Relaxed surfaces of CdLi4Te3 (C2221)

Miller indices refer to the conventional cell with roughly a = 19.5 Å, b = 6.5 Å, c = 6.5 Å. A slab's termination, or an adsorbate's site, needn't be the most stable one. Unless it was free, the lattice is the bulk crystal's, which may come from another functional.

A (100) slab (4 Cd, 16 Li and 12 Te atoms), relaxed in r2SCAN+rVV10:
32
Lattice="6.5186 0 0 0 6.5498 0 0 0 33.7319" pbc="T T F"
Li 0 0 7.434
Te 1.627 1.605 8.735
Te 4.891 4.945 8.735
Li 0 3.275 10.065
Li 3.259 0 10.192
Li 3.259 3.275 10.205
Cd 0 0 10.416
Te 4.843 1.733 11.991
Te 1.675 4.816 11.991
Cd 3.259 0 13.589
Li 0 3.275 13.631
Li 3.259 3.275 13.715
Te 1.662 1.671 15.286
Te 4.857 4.878 15.286
Li 0 0 16.758
Li 3.259 0 16.846
Li 0 3.275 16.886
Li 3.259 3.275 16.973
Te 4.921 1.603 18.446
Te 1.597 4.946 18.446
Li 0 0 20.017
Li 3.259 0 20.101
Cd 0 3.275 20.143
Te 1.584 1.542 21.741
Te 4.935 5.008 21.741
Cd 3.259 3.275 23.315
Li 0 0 23.527
Li 0 3.275 23.54
Li 3.259 0 23.667
Te 4.887 1.67 24.997
Te 1.632 4.88 24.997
Li 3.259 3.275 26.297

A (100) slab (4 Cd, 16 Li and 12 Te atoms), relaxed in r2SCAN+rVV10 with the first 18 atoms held:
32
Lattice="6.5186 0 0 0 6.5498 0 0 0 33.5929" pbc="T T F"
Te 1.679 1.652 11.95
Te 4.839 4.898 11.95
Li 0 0 13.419
Li 3.259 0 13.523
Li 0 3.275 13.544
Li 3.259 3.275 13.647
Te 4.939 1.623 15.116
Te 1.58 4.927 15.116
Li 0 0 16.651
Li 3.259 0 16.716
Cd 0 3.275 16.876
Te 1.63 1.52 18.376
Te 4.889 5.03 18.376
Cd 3.259 3.275 19.876
Li 0 0 20.036
Li 3.259 0 20.101
Te 4.839 1.623 21.636
Te 1.679 4.927 21.636
Te 4.922 1.795 8.6
Te 1.609 4.756 8.6
Cd 3.264 0.003 9.863
Cd 0.004 6.546 9.938
Li 3.262 3.273 10.227
Li 0.003 3.277 10.279
Li 6.517 3.301 23.02
Li 3.272 3.232 23.17
Li 3.243 0.022 23.302
Li 6.494 6.531 23.341
Te 1.552 1.723 24.859
Te 4.849 4.842 24.874
Li 5.453 2.246 25.508
Li 2.13 4.386 25.456

A (311) slab (6 Cd, 24 Li and 18 Te atoms), relaxed in r2SCAN+rVV10 with the first 16 atoms held:
48
Lattice="9.2408 0 0 -2.2772 11.9105 0 0 0 23.905" pbc="T T F"
Li 4.598 3.786 10.948
Li 0 11.825 11.018
Li 4.62 11.808 11.006
Li 2.299 7.936 11.076
Te 4.562 1.22 11.896
Te 2.372 5.238 11.884
Te 4.564 9.199 11.949
Te -0.008 1.167 11.97
Te 6.825 5.141 12.019
Te 0.034 9.17 11.99
Cd -0.022 6.409 12.824
Li 6.92 10.38 12.825
Li 6.898 2.495 12.864
Li 4.598 6.539 12.917
Cd 2.277 2.625 12.957
Li 2.299 10.565 12.957
Li 0.082 6.612 7.211
Li 6.905 2.573 7.378
Li 2.286 2.572 7.462
Li 7.015 10.695 7.485
Te -0.061 3.98 7.98
Te 7.031 7.97 8.024
Te 4.638 3.848 8.231
Te 2.241 0.032 8.29
Te 4.715 11.885 8.285
Te 2.205 7.815 8.358
Cd 4.577 9.088 8.833
Li 4.601 1.125 8.997
Li 2.304 5.217 9.041
Cd 6.903 5.377 9.062
Li 0.045 9.289 9.081
Li 0.013 1.402 9.156
Li 0.034 1.151 14.624
Li 4.581 9.04 14.628
Li -0.047 9.121 14.637
Li 6.959 5.407 14.686
Cd 4.479 3.79 15.601
Te 7.024 2.654 15.829
Te 4.712 6.518 15.85
Te -0.101 6.605 15.779
Te 6.864 10.487 15.785
Te 2.169 2.414 15.899
Te 2.249 10.213 15.924
Cd 4.39 11.858 15.872
Li 2.321 7.531 16.324
Li 0.116 4.04 16.384
Li 0.066 11.71 16.402
Li 6.916 7.868 16.61

A (111) slab (6 Cd, 24 Li and 18 Te atoms), relaxed in r2SCAN+rVV10 with the first 16 atoms held:
48
Lattice="9.2408 0 0 2.3212 9.9581 0 0 0 27.1268" pbc="T T F"
Li 2.277 3.114 11.689
Li 6.898 3.093 11.684
Te 4.562 4.654 12.01
Te 9.233 4.633 12.098
Li 6.898 6.2 12.425
Cd 2.277 6.356 12.462
Li 6.898 9.492 13.21
Te 6.841 1.033 13.542
Te 2.311 1.021 13.591
Li 9.197 2.457 13.907
Li 4.576 2.678 13.96
Li 9.197 5.601 14.657
Te 6.97 7.298 14.977
Te 2.183 7.259 15.138
Cd 4.576 8.737 15.405
Li 9.197 8.893 15.443
Li 6.871 3.97 7.114
Te 9.223 5.481 7.127
Li 2.368 3.989 7.362
Te 4.668 5.646 7.558
Li 2.138 6.853 8.125
Cd 7.193 6.647 8.51
Li 9.278 0.725 8.849
Te 2.28 2.053 9.129
Te 6.972 2.079 9.099
Li 4.585 3.469 9.446
Li 9.294 3.709 9.422
Li 4.542 6.654 10.138
Te 2.306 8.334 10.402
Te 6.808 8.338 10.633
Li 2.217 0.018 10.935
Cd 9.2 9.853 10.902
Li 2.224 2.058 16.14
Li 6.906 2.037 16.16
Te 9.151 3.603 16.531
Te 4.582 3.509 16.653
Li 2.266 5.18 16.998
Cd 6.824 5.318 17.022
Li 2.344 8.373 17.744
Te 2.208 0.019 18.005
Li 4.615 1.108 18.013
Te 9.305 9.91 18.09
Li 9.199 1.528 18.342
Li 4.467 4.673 19.103
Cd 9.091 7.308 19.117
Li 4.709 7.761 19.547
Te 2.373 6.29 19.559
Te 6.788 5.994 19.755

A (310) slab (6 Cd, 24 Li and 18 Te atoms), relaxed in r2SCAN+rVV10:
48
Lattice="6.5186 0 0 0 13.7968 0 0 0 26.0393" pbc="T T F"
Te 1.282 3.352 6.996
Li 6.46 5.735 7.178
Te 1.843 12.794 7.229
Li 6.468 0.957 7.271
Te 1.774 7.731 7.25
Li 2.939 5.328 7.819
Cd 2.619 10.253 7.758
Li 2.929 1.422 7.942
Li 0.1 12.483 9.41
Te 4.989 5.67 9.547
Li 0.116 7.933 9.501
Te 4.907 10.237 9.548
Li 3.382 12.576 9.544
Te 5.004 1.018 9.612
Cd 0.151 3.389 9.575
Li 3.344 7.926 9.568
Li 0.093 0.937 11.823
Cd 3.322 5.564 11.844
Te 1.637 12.465 11.801
Li 3.336 0.925 11.911
Te 1.739 3.211 11.913
Te 1.742 7.95 11.855
Li 0.012 10.189 11.861
Li 3.353 10.264 11.931
Te 4.998 1.062 14.126
Li 0.076 3.348 14.128
Li 0.094 7.806 14.108
Li 3.352 3.336 14.216
Te 4.897 5.605 14.238
Li 3.271 7.881 14.178
Te 5.001 10.12 14.185
Cd 0.063 12.506 14.195
Te 1.745 3.255 16.427
Cd 3.41 0.884 16.464
Li 0.123 5.494 16.495
Te 1.648 7.833 16.491
Li 0.085 10.144 16.472
Li 3.375 10.137 16.538
Te 1.729 12.4 16.492
Li 3.359 5.587 16.63
Li 6.189 2.851 18.097
Li 6.198 12.742 18.22
Cd 5.878 7.817 18.281
Li 3.209 3.316 18.768
Te 5.103 5.276 18.81
Te 5.034 10.339 18.789
Li 3.2 12.335 18.861
Te 4.541 0.922 19.043

A (011) slab (10 Cd, 40 Li and 30 Te atoms), relaxed in r2SCAN+rVV10:
80
Lattice="9.2408 0 0 0 19.3729 0 0 0 23.7867" pbc="T T F"
Te 4.612 6.193 6.893
Te 0.053 19.21 6.977
Li 2.253 4.794 7.199
Li 6.912 11.594 7.246
Te 9.052 13.053 7.215
Te 0.05 6.468 7.339
Te 4.647 13 7.255
Li 2.398 17.687 7.276
Te 4.395 0.18 7.355
Li 7.018 4.828 7.37
Li 6.89 14.6 7.384
Li 6.758 7.786 7.567
Li 2.2 13.968 7.559
Cd 6.978 0.811 8.007
Li 2.018 1.342 7.99
Cd 2.619 7.7 7.991
Te 6.91 9.718 9.446
Li 9.12 11.484 9.428
Li 4.644 4.994 9.466
Cd 4.605 11.414 9.549
Li 9.113 14.569 9.455
Te 2.272 16.094 9.459
Cd 0.027 17.866 9.484
Li 4.53 1.788 9.591
Te 6.903 3.239 9.56
Li 9.197 4.858 9.648
Li 9.168 8.097 9.611
Te 2.182 9.815 9.64
Li 4.628 14.543 9.563
Te 6.866 16.265 9.624
Li 4.494 17.835 9.593
Te 2.314 3.43 9.657
Te 4.612 0.061 11.899
Te 9.139 0.061 11.888
Cd 2.255 1.591 11.893
Li 6.876 1.673 11.893
Li 6.876 4.876 11.893
Li 2.255 5.019 11.893
Te 4.608 6.518 11.854
Te 9.143 6.518 11.933
Li 2.255 8.188 11.893
Cd 6.876 8.323 11.893
Li 2.255 11.514 11.893
Te 4.532 13.005 11.926
Te 9.22 13.005 11.861
Li 6.876 14.533 11.893
Li 2.255 14.697 11.893
Li 6.876 17.738 11.893
Te 2.197 3.43 14.13
Li 4.554 4.858 14.138
Te 2.329 9.815 14.147
Li 9.222 1.788 14.196
Te 6.848 3.239 14.227
Li 4.583 8.097 14.176
Cd 9.146 11.414 14.237
Li 9.123 14.543 14.224
Te 6.885 16.265 14.163
Li 0.017 17.835 14.193
Li 9.107 4.994 14.321
Te 6.842 9.718 14.341
Li 4.638 14.569 14.332
Te 2.238 16.094 14.328
Cd 4.483 17.866 14.303
Li 4.631 11.484 14.358
Cd 6.773 0.811 15.78
Li 2.492 1.342 15.797
Cd 1.891 7.7 15.796
Li 6.993 7.786 16.22
Li 2.31 13.968 16.228
Te 0.115 0.18 16.432
Li 6.733 4.828 16.417
Te 4.46 6.468 16.447
Li 6.861 14.6 16.402
Li 6.839 11.594 16.541
Te 9.104 13 16.532
Li 2.112 17.687 16.511
Li 2.257 4.794 16.588
Te 4.699 13.053 16.572
Te 4.457 19.21 16.81
Te 9.139 6.193 16.894
